Relaxed structures from a DFT study of interstitial O at the Σ3 (111)[1-10] symmetric tilt grain boundary in CsCl-type RuAl

They can include metastable forms and reference structures, such as a clean host or a free molecule. Learned potentials proposed many of the starting structures, and made any amorphous part.

A bicrystal and its third vector (Al56ORu56), relaxed in r2SCAN:
113
Lattice="8.4373 0 0 4.2186 7.3069 0 0 0 24.9831" pbc="T T T"
Al 4.218 1.216 0
Al 8.44 1.216 0
Al 6.329 4.873 0
Al 10.546 4.872 0
Ru 2.11 0 1.16
Ru 6.328 0 1.16
Ru 4.219 3.653 1.16
Ru 8.438 3.653 1.16
Al 2.109 2.435 1.959
Al 6.328 2.436 1.961
Al 4.219 6.09 1.958
Al 8.438 6.09 1.957
Ru 4.219 1.219 2.61
Ru 8.437 1.219 2.61
Ru 6.328 4.871 2.609
Ru 10.547 4.87 2.609
Al 2.11 0.001 3.753
Al 6.328 0.001 3.753
Al 4.218 3.654 3.751
Al 8.438 3.654 3.752
Ru 2.11 2.439 4.488
Ru 6.328 2.437 4.49
Ru 4.217 6.089 4.486
Ru 8.438 6.09 4.485
Al 4.218 1.217 5.36
Al 8.439 1.217 5.359
Al 6.328 4.875 5.358
Al 10.546 4.873 5.37
Ru 2.108 0.004 6.24
Ru 6.33 0.003 6.242
Ru 4.221 3.654 6.238
Ru 8.435 3.653 6.24
Al 2.11 2.441 7.123
Al 6.327 2.437 7.123
Al 4.216 6.089 7.119
Al 8.442 6.089 7.112
Ru 4.215 1.221 7.985
Ru 8.44 1.218 7.986
Ru 6.326 4.874 7.981
Ru 10.55 4.87 8
Al 2.102 0.006 8.736
Al 4.222 3.651 8.73
Al 8.441 3.659 8.73
Al 10.547 7.305 8.734
Ru 8.44 6.085 9.812
Ru 6.337 2.431 9.87
Ru 2.109 2.46 9.879
Ru 4.205 6.067 9.863
Al 4.216 1.205 10.508
Al 8.456 1.189 10.51
Al 6.337 4.881 10.512
Al 10.537 4.871 10.609
Ru 6.34 0.046 11.296
Ru 4.251 3.634 11.335
Ru 8.392 3.595 11.321
Ru 6.352 7.296 11.323
Al 2.121 2.36 12.491
Al 6.331 2.365 12.492
O 10.159 5.416 12.491
Al 4.305 6.117 12.491
Al 8.391 6.062 12.492
Ru 4.249 3.634 13.649
Ru 6.339 0.046 13.687
Ru 8.39 3.595 13.662
Ru 6.35 7.296 13.662
Al 10.534 4.87 14.374
Al 4.215 1.205 14.475
Al 8.453 1.188 14.474
Al 6.336 4.88 14.472
Ru 6.335 2.43 15.115
Ru 2.107 2.459 15.104
Ru 4.204 6.066 15.12
Ru 8.438 6.084 15.171
Al 2.101 0.005 16.249
Al 10.545 7.305 16.249
Al 4.221 3.651 16.253
Al 8.44 3.659 16.253
Ru 4.214 1.22 16.999
Ru 8.439 1.218 16.997
Ru 6.325 4.874 17.003
Ru 10.549 4.87 16.983
Al 2.109 2.441 17.861
Al 6.325 2.437 17.86
Al 4.214 6.088 17.864
Al 8.441 6.089 17.872
Ru 2.107 0.003 18.743
Ru 6.329 0.003 18.741
Ru 4.22 3.653 18.745
Ru 8.434 3.653 18.744
Al 4.217 1.217 19.623
Al 8.438 1.217 19.625
Al 6.327 4.875 19.626
Al 10.546 4.873 19.613
Ru 2.109 2.438 20.495
Ru 6.327 2.437 20.494
Ru 4.217 6.089 20.497
Ru 8.438 6.09 20.499
Al 2.109 0.001 21.23
Al 6.328 0 21.23
Al 4.218 3.654 21.233
Al 8.438 3.654 21.231
Ru 4.219 1.218 22.373
Ru 8.436 1.219 22.373
Ru 6.328 4.871 22.374
Ru 10.547 4.87 22.375
Al 2.109 2.435 23.025
Al 6.328 2.436 23.023
Al 4.219 6.09 23.026
Al 8.438 6.09 23.027
Ru 2.11 0 23.823
Ru 6.328 0 23.823
Ru 4.219 3.653 23.823
Ru 8.438 3.653 23.823

A bicrystal and its third vector (Al28ORu28), relaxed in r2SCAN:
57
Lattice="4.2186 0 0.0002 0 7.3069 0.0002 0.0009 0.0007 24.9948" pbc="T T T"
Al 4.217 1.216 0.001
Al 2.108 4.876 0
Ru 2.109 0.003 1.159
Ru 4.218 3.655 1.159
Al 2.108 2.438 1.959
Al 4.218 6.093 1.952
Ru 4.218 1.222 2.611
Ru 2.109 4.873 2.607
Al 4.218 3.658 3.749
Al 2.108 0.004 3.752
Ru 2.108 2.442 4.49
Ru 4.217 6.092 4.481
Al 4.218 1.218 5.356
Al 2.108 4.878 5.358
Ru 2.109 0.008 6.241
Ru 4.217 3.656 6.237
Al 2.107 2.443 7.123
Al 0.001 6.092 7.104
Ru 4.216 1.223 7.981
Ru 2.111 4.876 7.984
Al 2.101 0.011 8.737
Al 0.005 3.659 8.727
Ru 4.208 6.064 9.811
Ru 2.113 2.46 9.882
Al 0.006 1.18 10.498
Al 2.112 4.881 10.58
Ru 2.129 0.027 11.288
Ru 4.212 3.583 11.329
Al 2.133 2.293 12.497
O 1.787 5.434 12.497
Al 0.026 6.103 12.497
Ru 2.13 0.027 13.708
Ru 4.213 3.584 13.667
Al 2.112 4.882 14.415
Al 0.006 1.181 14.497
Ru 2.113 2.46 15.114
Ru 4.209 6.065 15.184
Al 2.102 0.011 16.259
Al 0.005 3.66 16.268
Ru 4.217 1.223 17.014
Ru 2.111 4.876 17.011
Al 2.107 2.444 17.872
Al 0.001 6.092 17.89
Ru 2.109 0.008 18.754
Ru 4.217 3.656 18.758
Al 4.219 1.219 19.639
Al 2.108 4.879 19.637
Ru 2.109 2.443 20.506
Ru 4.218 6.092 20.514
Al 2.109 0.005 21.243
Al 4.218 3.658 21.247
Ru 4.218 1.222 22.385
Ru 2.109 4.874 22.387
Al 2.109 2.439 23.036
Al 4.219 6.093 23.043
Ru 2.11 0.004 23.835
Ru 0 3.655 23.836

A bicrystal and its third vector (Al14ORu14), relaxed in r2SCAN:
29
Lattice="4.2186 0 0.0003 2.1093 3.6535 0.0003 0.002 0.0008 25.0375" pbc="T T T"
Al 4.209 1.222 0
Ru 2.1 0.005 1.161
Al 2.1 2.442 1.96
Ru 4.21 1.224 2.612
Al 2.1 0.01 3.753
Ru 2.099 2.449 4.487
Al 4.209 1.229 5.357
Ru 2.099 0.015 6.241
Al 2.1 2.451 7.117
Ru 4.21 1.23 7.983
Al 2.099 0.021 8.732
Ru 2.099 2.427 9.847
Al 4.214 1.187 10.544
Ru 4.21 3.614 11.284
O 4.055 1.794 12.52
Al 2.154 2.237 12.519
Ru 4.211 3.615 13.756
Al 4.215 1.189 14.494
Ru 2.1 2.429 15.192
Al 2.101 0.023 16.307
Ru 4.211 1.232 17.056
Al 2.101 2.453 17.922
Ru 2.101 0.017 18.798
Al 4.211 1.232 19.681
Ru 2.101 2.451 20.551
Al 2.102 0.013 21.286
Ru 4.212 1.226 22.426
Al 2.103 2.444 23.079
Ru 2.103 0.007 23.878
